Relaxed structures from a DFT study of Al substituting for Rh at the Σ3 (112)[1-10] symmetric tilt grain boundary in CsCl-type RhAl

They can include metastable forms and reference structures, such as a clean host or a free molecule. Learned potentials proposed many of the starting structures, and made any amorphous part.

A periodic cell (97 Al and 95 Rh atoms), relaxed in r2SCAN with the first 24 atoms held:
192
Lattice="8.4246 5.159 0 -8.4246 5.159 0 0 0 29.5467" pbc="T T T"
Rh -2.107 2.631 0
Rh 2.106 2.631 0
Al -6.319 5.204 0
Al -2.106 5.204 0
Al 2.106 5.204 0
Al 6.318 5.204 0
Rh -2.106 7.79 0
Rh 2.106 7.79 0
Al 0 1.769 1.339
Al -4.212 6.928 1.339
Al 0 6.928 1.339
Al 4.212 6.928 1.339
Rh -4.213 4.329 1.374
Rh 0 4.329 1.374
Rh 4.213 4.329 1.374
Rh 0 9.488 1.374
Al 0 1.769 28.207
Rh -4.213 4.329 28.173
Rh 0 4.329 28.173
Rh 4.213 4.329 28.173
Al -4.212 6.928 28.207
Al 0 6.928 28.207
Al 4.212 6.928 28.207
Rh 0 9.488 28.173
Al -2.105 3.46 2.48
Al 2.107 3.46 2.481
Rh -6.318 6.054 2.51
Rh -2.105 6.054 2.51
Rh 2.107 6.053 2.51
Rh 6.319 6.054 2.511
Al -2.105 8.619 2.481
Al 2.107 8.62 2.481
Al 0.002 0.018 3.727
Al -4.211 5.178 3.727
Al 0.002 5.177 3.727
Al 4.214 5.177 3.727
Rh -4.211 2.592 3.774
Rh 0.002 2.592 3.775
Rh 4.214 2.592 3.776
Rh 0.001 7.75 3.776
Al -2.104 1.728 4.944
Al 2.109 1.728 4.945
Al -2.104 6.887 4.945
Al 2.109 6.887 4.944
Rh -6.316 4.312 4.955
Rh -2.103 4.312 4.955
Rh 2.109 4.311 4.956
Rh 6.321 4.311 4.957
Rh 0.004 0.864 6.176
Al -4.208 3.448 6.168
Al 0.004 3.45 6.174
Al 4.216 3.448 6.175
Rh -4.208 6.024 6.178
Rh 0.004 6.023 6.176
Rh 4.216 6.019 6.178
Al 0.004 8.609 6.174
Rh -2.101 2.583 7.387
Rh 2.112 2.584 7.391
Al -6.314 5.164 7.383
Al -2.1 5.163 7.383
Al 2.111 5.162 7.387
Al 6.324 5.162 7.387
Rh -2.103 7.743 7.392
Rh 2.111 7.742 7.386
Al 0.006 1.718 8.595
Rh -4.206 4.3 8.583
Rh 0.004 4.307 8.598
Rh 4.218 4.293 8.611
Al -4.207 6.88 8.611
Al 0.007 6.877 8.595
Al 4.218 6.873 8.594
Rh 0.008 9.465 8.597
Al -2.105 3.445 9.831
Al 2.118 3.438 9.831
Rh -6.307 6.013 9.82
Rh -2.104 6.014 9.822
Rh 2.115 6.014 9.819
Rh 6.324 6.014 9.818
Al -2.103 8.597 9.832
Al 2.12 8.604 9.83
Rh -4.205 2.58 10.991
Rh -0.011 2.588 10.987
Al -4.204 5.139 11.01
Al 4.22 5.147 11.035
Al -8.406 5.15 11.045
Al -0.003 5.15 11.045
Rh 0.028 7.747 10.987
Rh -4.205 7.693 11.086
Al -2.093 1.718 12.287
Al 2.05 1.738 12.257
Rh -6.243 4.322 12.306
Rh -2.165 4.32 12.306
Rh 2.103 4.277 12.257
Rh 6.339 4.277 12.258
Al -2.033 6.896 12.258
Al 2.11 6.877 12.288
Rh 0.005 0.841 13.386
Al -4.203 3.307 13.432
Al -0.005 3.402 13.426
Al 4.22 3.524 13.437
Rh 0.014 6 13.386
Rh 4.222 5.998 13.383
Al 0.023 8.56 13.427
Al -4.204 6.04 13.587
Rh 2.149 2.531 14.742
Rh -2.125 7.689 14.742
Rh -2.09 2.532 14.78
Al -6.43 5.089 14.824
Al -1.976 5.088 14.823
Al 2.107 5.122 14.777
Al 6.337 5.121 14.776
Rh 2.117 7.692 14.78
Al -4.203 3.389 16.105
Al 0.018 3.389 16.12
Al 4.221 3.389 16.116
Rh -4.205 5.966 16.056
Rh 4.221 5.986 16.146
Al 0 8.547 16.12
Rh -0.011 0.842 16.164
Rh 0.028 6.001 16.164
Al 2.117 1.702 17.238
Al -2.102 6.86 17.238
Al -2.111 1.703 17.264
Rh -6.305 4.276 17.285
Rh -2.104 4.276 17.285
Rh 2.116 4.262 17.287
Rh 6.325 4.261 17.287
Al 2.128 6.862 17.264
Rh -4.205 2.576 18.55
Rh 0.004 2.574 18.549
Al -4.206 5.146 18.492
Al 0.01 5.146 18.507
Al 4.219 5.145 18.501
Rh -4.205 7.716 18.53
Rh 0.01 7.733 18.549
Al 0.004 10.305 18.508
Al -2.099 3.436 19.723
Al 2.114 3.433 19.717
Rh -6.311 6.011 19.724
Rh -2.101 6.011 19.724
Rh 2.114 6.011 19.732
Rh 6.322 6.011 19.732
Al -2.101 8.592 19.717
Al 2.111 8.595 19.723
Al 0.006 1.714 20.949
Rh -4.207 4.301 20.95
Rh 0.005 4.301 20.949
Rh 4.217 4.297 20.944
Al -4.207 6.873 20.946
Al 0.005 6.873 20.949
Rh 0.005 9.46 20.95
Al 4.218 6.874 20.951
Rh -2.102 2.582 22.162
Rh 2.111 2.581 22.158
Al -6.314 5.161 22.16
Al -2.102 5.161 22.16
Al 2.111 5.16 22.161
Al 6.322 5.16 22.161
Rh -2.102 7.74 22.158
Rh 2.111 7.74 22.162
Rh 0.003 0.861 23.37
Al -4.209 3.448 23.373
Al 0.003 3.447 23.373
Al 4.216 3.447 23.372
Rh -4.209 6.02 23.369
Rh 0.004 6.02 23.37
Rh 4.216 6.019 23.369
Al 0.003 8.606 23.372
Al -2.104 1.726 24.603
Al 2.109 1.726 24.602
Rh -6.316 4.311 24.592
Rh -2.104 4.311 24.592
Rh 2.109 4.31 24.591
Rh 6.321 4.309 24.591
Al -2.104 6.885 24.601
Al 2.109 6.885 24.602
Al 0.002 0.017 25.82
Rh -4.211 2.59 25.771
Rh 0.001 2.591 25.771
Rh 4.214 2.59 25.771
Al -4.211 5.176 25.82
Al 0.002 5.176 25.82
Al 4.215 5.176 25.82
Rh 0.001 7.75 25.771
Rh -6.318 6.053 27.036
Rh -2.105 6.053 27.036
Rh 2.107 6.053 27.036
Rh 6.32 6.053 27.036
Al -2.106 3.46 27.066
Al 2.107 3.46 27.066
Al -2.105 8.619 27.066
Al 2.107 8.619 27.066

A periodic cell (97 Al and 95 Rh atoms), relaxed in r2SCAN with the first 24 atoms held:
192
Lattice="8.4246 5.159 0 -8.4246 5.159 0 0 0 29.5467" pbc="T T T"
Rh -2.107 2.631 0
Rh 2.106 2.631 0
Al -6.319 5.204 0
Al -2.106 5.204 0
Al 2.106 5.204 0
Al 6.318 5.204 0
Rh -2.106 7.79 0
Rh 2.106 7.79 0
Al 0 1.769 1.339
Al -4.212 6.928 1.339
Al 0 6.928 1.339
Al 4.212 6.928 1.339
Rh -4.213 4.329 1.374
Rh 0 4.329 1.374
Rh 4.213 4.329 1.374
Rh 0 9.488 1.374
Al 0 1.769 28.207
Rh -4.213 4.329 28.173
Rh 0 4.329 28.173
Rh 4.213 4.329 28.173
Al -4.212 6.928 28.207
Al 0 6.928 28.207
Al 4.212 6.928 28.207
Rh 0 9.488 28.173
Al -2.106 3.459 2.475
Al 2.107 3.459 2.478
Rh -6.318 6.053 2.507
Rh -2.106 6.053 2.506
Rh 2.107 6.053 2.507
Rh 6.319 6.053 2.507
Al -2.106 8.618 2.478
Al 2.107 8.618 2.478
Al 0.001 0.017 3.723
Al -4.212 5.176 3.722
Al 0.002 5.176 3.722
Al 4.214 5.176 3.723
Rh -4.212 2.589 3.771
Rh 0.001 2.59 3.771
Rh 4.213 2.59 3.771
Rh 0.001 7.749 3.771
Al -2.104 1.725 4.938
Al 2.107 1.726 4.938
Rh -6.317 4.31 4.949
Rh -2.105 4.31 4.942
Rh 2.108 4.31 4.949
Rh 6.32 4.311 4.947
Al -2.105 6.886 4.936
Al 2.109 6.885 4.938
Rh 0.003 0.859 6.17
Al -4.21 3.446 6.165
Al 0.002 3.446 6.165
Al 4.215 3.447 6.167
Rh -4.211 6.019 6.167
Rh 0.004 6.019 6.167
Rh 4.214 6.018 6.171
Al 0.003 8.606 6.167
Rh -2.103 2.58 7.372
Rh 2.109 2.58 7.377
Al -6.315 5.16 7.379
Al -2.102 5.153 7.357
Al 2.109 5.16 7.379
Al 6.322 5.159 7.376
Rh -2.103 7.74 7.371
Rh 2.11 7.739 7.377
Al 0.004 1.714 8.59
Rh -4.209 4.296 8.584
Rh 0.005 4.296 8.584
Rh 4.216 4.3 8.59
Al -4.213 6.873 8.582
Al 0.009 6.873 8.582
Al 4.216 6.872 8.59
Rh 0.004 9.459 8.59
Al -2.101 3.424 9.813
Al 2.106 3.437 9.817
Rh -6.312 6.011 9.811
Rh -2.101 5.995 9.766
Rh 2.109 6.012 9.811
Rh 6.323 6.008 9.806
Al -2.101 8.602 9.814
Al 2.117 8.595 9.817
Rh 0.004 2.567 10.991
Al -4.199 5.146 11.032
Al -0.002 5.146 11.032
Al 4.223 5.147 11.039
Rh -4.207 7.737 10.977
Rh 0.006 7.737 10.978
Rh 4.219 7.726 10.991
Al -0.001 10.306 11.039
Al -2.1 6.832 12.137
Rh -2.1 4.241 12.248
Rh -6.279 4.283 12.247
Rh 2.08 4.283 12.246
Al -2.1 1.672 12.281
Al 2.125 1.7 12.297
Rh 6.325 4.214 12.314
Al 2.1 6.858 12.297
Rh 0.016 0.819 13.391
Al -4.204 3.39 13.424
Al 0.005 3.39 13.424
Al 4.132 3.433 13.388
Rh 4.209 5.979 13.393
Rh -4.109 6.053 13.382
Rh -0.091 6.054 13.381
Al 0.092 8.592 13.386
Rh -2.097 2.485 14.773
Rh 2.1 2.579 14.773
Al -2.098 4.93 14.773
Al 6.324 5.117 14.774
Al -6.243 5.164 14.773
Al 2.043 5.164 14.773
Al -2.102 7.484 14.773
Rh 2.129 7.739 14.773
Al -4.204 3.393 16.122
Al 0.005 3.392 16.122
Rh 0.015 0.822 16.156
Al 4.132 3.436 16.159
Rh 4.208 5.982 16.154
Rh -4.11 6.056 16.165
Rh -0.093 6.057 16.165
Al 0.092 8.595 16.16
Al 2.124 1.702 17.25
Rh 6.324 4.216 17.234
Al 2.099 6.86 17.249
Al -2.1 1.674 17.266
Rh -2.101 4.243 17.299
Rh -6.28 4.285 17.3
Rh 2.079 4.285 17.3
Al -2.101 6.834 17.41
Al -4.199 5.148 18.514
Al -0.003 5.148 18.514
Al 4.223 5.149 18.507
Al -0.001 10.308 18.508
Rh 0.004 2.569 18.555
Rh -4.208 7.738 18.569
Rh 0.006 7.739 18.569
Rh 4.219 7.728 18.556
Al -2.102 3.425 19.734
Al 2.105 3.438 19.73
Rh -6.312 6.013 19.735
Rh 2.108 6.014 19.735
Rh 6.323 6.009 19.741
Al -2.102 8.603 19.733
Al 2.116 8.597 19.73
Rh -2.102 5.997 19.78
Al 0.004 1.715 20.957
Rh -4.21 4.298 20.963
Rh 0.005 4.298 20.962
Rh 4.215 4.302 20.956
Al -4.213 6.875 20.964
Al 0.008 6.875 20.965
Al 4.216 6.874 20.956
Rh 0.004 9.46 20.956
Rh -2.103 2.582 22.175
Rh 2.109 2.582 22.169
Al -6.315 5.161 22.167
Al -2.103 5.154 22.189
Al 2.109 5.161 22.167
Al 6.322 5.16 22.171
Rh -2.103 7.741 22.175
Rh 2.109 7.74 22.169
Rh 0.003 0.86 23.376
Al -4.21 3.447 23.381
Al 0.002 3.447 23.381
Al 4.214 3.448 23.38
Rh -4.212 6.02 23.38
Rh 0.004 6.02 23.38
Rh 4.214 6.019 23.376
Al 0.002 8.607 23.38
Al -2.104 1.726 24.609
Al 2.107 1.726 24.608
Rh -6.317 4.31 24.597
Rh -2.105 4.311 24.605
Rh 2.108 4.31 24.597
Rh 6.32 4.312 24.599
Al -2.105 6.886 24.611
Al 2.108 6.886 24.608
Al 0.001 0.017 25.823
Rh -4.212 2.59 25.776
Rh 0.001 2.59 25.775
Rh 4.213 2.591 25.776
Al -4.212 5.177 25.825
Al 0.002 5.177 25.825
Al 4.213 5.176 25.823
Rh 0.001 7.75 25.776
Rh -6.318 6.053 27.039
Rh -2.106 6.054 27.041
Rh 2.107 6.053 27.039
Rh 6.319 6.054 27.04
Al -2.106 3.46 27.071
Al 2.107 3.46 27.069
Al -2.106 8.619 27.069
Al 2.106 8.619 27.069

A periodic cell (97 Al and 95 Rh atoms), relaxed in r2SCAN with the first 24 atoms held:
192
Lattice="8.4246 5.159 0 -8.4246 5.159 0 0 0 29.5467" pbc="T T T"
Rh -2.107 2.631 0
Rh 2.106 2.631 0
Al -6.319 5.204 0
Al -2.106 5.204 0
Al 2.106 5.204 0
Al 6.318 5.204 0
Rh -2.106 7.79 0
Rh 2.106 7.79 0
Al 0 1.769 1.339
Al -4.212 6.928 1.339
Al 0 6.928 1.339
Al 4.212 6.928 1.339
Rh -4.213 4.329 1.374
Rh 0 4.329 1.374
Rh 4.213 4.329 1.374
Rh 0 9.488 1.374
Al 0 1.769 28.207
Rh -4.213 4.329 28.173
Rh 0 4.329 28.173
Rh 4.213 4.329 28.173
Al -4.212 6.928 28.207
Al 0 6.928 28.207
Al 4.212 6.928 28.207
Rh 0 9.488 28.173
Al -2.105 3.46 2.479
Al 2.107 3.46 2.479
Rh -6.317 6.053 2.509
Rh -2.105 6.054 2.506
Rh 2.107 6.053 2.509
Rh 6.319 6.054 2.509
Al -2.105 8.619 2.479
Al 2.107 8.619 2.479
Al 0.002 0.017 3.725
Al -4.21 5.176 3.725
Al 0.002 5.176 3.724
Al 4.215 5.176 3.725
Rh -4.212 2.59 3.773
Rh 0.003 2.59 3.773
Rh 4.213 2.591 3.773
Rh 0.002 7.75 3.772
Al -2.103 1.728 4.94
Al 2.109 1.726 4.942
Rh -2.103 4.313 4.946
Al -2.103 6.884 4.937
Al 2.109 6.885 4.942
Rh -6.316 4.31 4.952
Rh 2.109 4.31 4.952
Rh 6.322 4.311 4.951
Rh 0.004 0.86 6.174
Al -4.209 3.448 6.17
Al 0.004 3.448 6.17
Al 4.215 3.445 6.168
Rh -4.209 6.019 6.172
Rh 0.005 6.019 6.173
Rh 4.217 6.019 6.173
Al 0.005 8.604 6.169
Rh -2.102 2.587 7.375
Rh 2.112 2.578 7.384
Al -6.313 5.157 7.381
Al -2.101 5.159 7.38
Al 2.112 5.157 7.382
Al 6.323 5.164 7.383
Rh -2.101 7.734 7.371
Rh 2.111 7.738 7.384
Al 0 1.713 8.592
Rh -4.206 4.299 8.594
Rh 0.006 4.298 8.594
Rh 4.221 4.293 8.588
Al -4.202 6.873 8.601
Al 0.002 6.873 8.601
Al 4.224 6.872 8.592
Rh 0.004 9.453 8.59
Al -2.099 3.432 9.816
Al 2.121 3.427 9.826
Rh -6.301 6.01 9.808
Rh -2.099 6.009 9.816
Rh 2.102 6.01 9.808
Rh 6.326 5.991 9.834
Al -2.098 8.583 9.791
Al 2.106 8.586 9.827
Rh 0.014 2.57 10.994
Al -4.211 5.145 11.041
Al 0.014 5.144 11.041
Al -8.368 5.156 11
Al 4.17 5.157 10.999
Rh -0.028 7.75 11.023
Rh 4.214 7.729 10.994
Rh -4.168 7.751 11.024
Al 2.096 1.681 12.303
Al -2.098 1.796 12.268
Rh -6.314 4.253 12.262
Rh -2.097 4.276 12.257
Rh 2.117 4.252 12.263
Al -2.097 6.81 12.3
Al 2.133 6.84 12.303
Al 6.326 4.333 12.367
Rh -0.077 0.762 13.367
Al -4.207 3.366 13.44
Al 0.011 3.367 13.44
Rh 4.307 5.921 13.366
Rh -4.215 5.966 13.398
Rh 0.021 5.967 13.399
Al 4.15 3.332 13.484
Al 0.079 8.491 13.482
Rh -2.094 7.722 14.749
Rh 2.103 2.529 14.791
Rh -2.096 2.551 14.776
Al -6.316 5.118 14.777
Al -2.096 5.128 14.779
Al 2.123 5.118 14.777
Rh 2.129 7.689 14.79
Al 6.327 5.144 14.912
Al -4.203 3.407 16.118
Al 0.008 3.405 16.117
Al 4.223 3.403 16.134
Al 0.007 8.561 16.133
Rh 0.017 0.84 16.154
Rh -4.197 6.006 16.156
Rh 0.003 6.005 16.156
Rh 4.212 6 16.154
Al -2.098 1.713 17.266
Al 2.118 1.708 17.266
Rh -6.309 4.274 17.294
Rh -2.099 4.273 17.287
Rh 2.112 4.274 17.294
Rh 6.326 4.27 17.312
Al -2.098 6.864 17.265
Al 2.109 6.866 17.266
Al -8.413 5.154 18.511
Al -4.205 5.152 18.506
Al 0.007 5.152 18.506
Al 4.214 5.154 18.511
Rh -4.204 2.579 18.554
Rh 0.007 2.579 18.554
Rh -4.203 7.737 18.561
Rh 0.005 7.737 18.56
Al -2.1 3.44 19.724
Al 2.112 3.442 19.726
Rh -6.312 6.018 19.737
Rh -2.1 6.013 19.736
Rh 2.112 6.018 19.737
Rh 6.325 6.016 19.737
Al -2.1 8.596 19.738
Al 2.113 8.601 19.726
Al 0.005 1.721 20.954
Rh -4.207 4.306 20.956
Rh 0.005 4.306 20.956
Rh 4.217 4.306 20.957
Al -4.207 6.878 20.956
Al 0.005 6.878 20.956
Al 4.218 6.88 20.954
Rh 0.006 9.465 20.957
Rh -2.102 2.586 22.166
Rh 2.111 2.586 22.167
Al -6.313 5.165 22.167
Al -2.102 5.163 22.166
Al 2.11 5.165 22.166
Al 6.323 5.165 22.167
Rh -2.101 7.743 22.169
Rh 2.111 7.745 22.166
Rh 0.004 0.864 23.375
Al -4.209 3.451 23.376
Al 0.003 3.451 23.376
Al 4.215 3.451 23.377
Rh -4.208 6.024 23.376
Rh 0.004 6.024 23.376
Rh 4.216 6.024 23.375
Al 0.004 8.611 23.377
Al -2.103 1.729 24.605
Al 2.108 1.729 24.606
Rh -6.315 4.313 24.596
Rh -2.103 4.313 24.596
Rh 2.108 4.314 24.596
Rh 6.321 4.313 24.596
Al -2.103 6.888 24.607
Al 2.109 6.888 24.606
Al 0.002 0.02 25.822
Rh -4.211 2.593 25.774
Rh 0.001 2.593 25.774
Rh 4.214 2.593 25.774
Al -4.21 5.178 25.823
Al 0.002 5.178 25.822
Al 4.214 5.178 25.822
Rh 0.002 7.752 25.774
Rh -6.317 6.055 27.038
Rh -2.105 6.054 27.038
Rh 2.107 6.055 27.038
Rh 6.319 6.055 27.038
Al -2.106 3.461 27.068
Al 2.107 3.461 27.067
Al -2.105 8.62 27.068
Al 2.107 8.62 27.068

A periodic cell (96 Al and 96 Rh atoms), relaxed in r2SCAN with the first 24 atoms held:
192
Lattice="8.4246 5.159 0 -8.4246 5.159 0 0 0 29.5467" pbc="T T T"
Rh -2.107 2.631 0
Rh 2.106 2.631 0
Al -6.319 5.204 0
Al -2.106 5.204 0
Al 2.106 5.204 0
Al 6.318 5.204 0
Rh -2.106 7.79 0
Rh 2.106 7.79 0
Al 0 1.769 1.339
Al -4.212 6.928 1.339
Al 0 6.928 1.339
Al 4.212 6.928 1.339
Rh -4.213 4.329 1.374
Rh 0 4.329 1.374
Rh 4.213 4.329 1.374
Rh 0 9.488 1.374
Al 0 1.769 28.207
Rh -4.213 4.329 28.173
Rh 0 4.329 28.173
Rh 4.213 4.329 28.173
Al -4.212 6.928 28.207
Al 0 6.928 28.207
Al 4.212 6.928 28.207
Rh 0 9.488 28.173
Al -2.105 3.461 2.481
Al 2.107 3.461 2.481
Rh -6.317 6.054 2.51
Rh -2.105 6.054 2.51
Rh 2.107 6.054 2.51
Rh 6.319 6.054 2.51
Al -2.105 8.62 2.481
Al 2.107 8.62 2.481
Al 0.002 0.018 3.727
Al -4.21 5.177 3.727
Al 0.002 5.177 3.727
Al 4.214 5.177 3.727
Rh -4.211 2.592 3.775
Rh 0.002 2.592 3.775
Rh 4.214 2.592 3.775
Rh 0.002 7.751 3.775
Al -2.103 1.728 4.945
Al 2.109 1.728 4.945
Al -2.103 6.887 4.945
Al 2.109 6.887 4.945
Rh -6.316 4.312 4.955
Rh -2.103 4.312 4.955
Rh 2.109 4.312 4.955
Rh 6.321 4.312 4.955
Rh 0.004 0.862 6.176
Al -4.208 3.449 6.175
Al 0.004 3.449 6.175
Al 4.216 3.449 6.175
Rh -4.208 6.021 6.176
Rh 0.004 6.021 6.176
Rh 4.216 6.021 6.176
Al 0.004 8.608 6.175
Rh -2.101 2.582 7.386
Rh 2.111 2.582 7.386
Al -6.313 5.162 7.387
Al -2.101 5.162 7.386
Al 2.111 5.162 7.386
Al 6.323 5.162 7.387
Rh -2.101 7.741 7.386
Rh 2.111 7.741 7.386
Al 0.006 1.716 8.598
Rh -4.206 4.302 8.597
Rh 0.006 4.302 8.597
Rh 4.218 4.303 8.597
Al -4.206 6.875 8.598
Al 0.006 6.875 8.598
Al 4.218 6.875 8.598
Rh 0.006 9.461 8.597
Al -2.099 3.437 9.828
Al 2.114 3.437 9.828
Rh -6.311 6.012 9.818
Rh -2.099 6.012 9.818
Rh 2.113 6.012 9.818
Rh 6.326 6.012 9.818
Al -2.099 8.596 9.828
Al 2.114 8.596 9.828
Rh 0.008 2.573 10.998
Al -4.204 5.147 11.046
Al 0.008 5.147 11.046
Al 4.22 5.147 11.046
Rh -4.204 7.732 10.998
Rh 0.008 7.732 10.998
Rh 4.221 7.732 10.998
Al 0.008 10.306 11.046
Al -2.097 1.704 12.292
Al 2.115 1.704 12.292
Rh -6.31 4.27 12.263
Rh -2.097 4.27 12.263
Rh 2.115 4.27 12.263
Rh 6.327 4.27 12.263
Al -2.097 6.863 12.292
Al 2.115 6.863 12.292
Rh 0.01 0.836 13.399
Al -4.203 3.395 13.433
Al 0.009 3.395 13.434
Al 4.221 3.395 13.433
Rh -4.202 5.995 13.399
Rh 0.01 5.995 13.399
Rh 4.223 5.995 13.399
Al 0.009 8.554 13.434
Rh -2.095 2.536 14.773
Rh 2.117 2.535 14.773
Al -6.306 5.121 14.773
Al -2.095 5.121 14.773
Al 2.118 5.121 14.773
Al 6.33 5.121 14.773
Rh -2.094 7.694 14.773
Rh 2.118 7.695 14.773
Rh 0.01 0.836 16.148
Al -4.203 3.396 16.113
Al 0.009 3.396 16.113
Al 4.221 3.396 16.113
Rh -4.202 5.995 16.148
Rh 0.01 5.995 16.147
Rh 4.222 5.995 16.148
Al 0.009 8.555 16.113
Al -2.097 1.704 17.254
Al 2.115 1.704 17.254
Rh -6.31 4.27 17.284
Rh -2.098 4.27 17.284
Rh 2.115 4.27 17.284
Rh 6.327 4.27 17.284
Al -2.097 6.863 17.254
Al 2.115 6.863 17.254
Rh 0.008 2.573 18.549
Al -4.205 5.147 18.5
Al 0.008 5.147 18.5
Al 4.22 5.147 18.5
Rh -4.204 7.732 18.549
Rh 0.008 7.732 18.549
Rh 4.22 7.732 18.549
Al 0.008 10.306 18.5
Al -2.099 3.437 19.718
Al 2.113 3.437 19.718
Rh -6.312 6.012 19.728
Rh -2.099 6.012 19.728
Rh 2.113 6.012 19.728
Rh 6.325 6.012 19.728
Al -2.099 8.596 19.718
Al 2.113 8.596 19.718
Al 0.006 1.716 20.948
Rh -4.207 4.303 20.949
Rh 0.006 4.303 20.949
Rh 4.218 4.303 20.949
Al -4.206 6.875 20.948
Al 0.006 6.875 20.948
Al 4.218 6.875 20.948
Rh 0.006 9.462 20.949
Rh -2.101 2.583 22.16
Rh 2.111 2.583 22.16
Al -6.314 5.162 22.16
Al -2.101 5.162 22.16
Al 2.111 5.162 22.16
Al 6.323 5.162 22.16
Rh -2.101 7.742 22.16
Rh 2.111 7.742 22.16
Rh 0.004 0.862 23.371
Al -4.209 3.449 23.372
Al 0.004 3.449 23.372
Al 4.216 3.449 23.372
Rh -4.208 6.021 23.371
Rh 0.004 6.021 23.371
Rh 4.216 6.021 23.371
Al 0.004 8.608 23.372
Al -2.103 1.728 24.602
Al 2.109 1.728 24.602
Rh -6.316 4.312 24.592
Rh -2.103 4.312 24.592
Rh 2.109 4.312 24.592
Rh 6.321 4.312 24.592
Al -2.103 6.887 24.602
Al 2.109 6.887 24.602
Al 0.002 0.018 25.82
Rh -4.211 2.592 25.771
Rh 0.002 2.592 25.771
Rh 4.214 2.592 25.771
Al -4.21 5.177 25.82
Al 0.002 5.177 25.82
Al 4.214 5.177 25.82
Rh 0.002 7.751 25.771
Rh -6.317 6.055 27.036
Rh -2.105 6.054 27.036
Rh 2.107 6.054 27.036
Rh 6.319 6.055 27.036
Al -2.105 3.461 27.066
Al 2.107 3.461 27.066
Al -2.105 8.62 27.066
Al 2.107 8.62 27.066
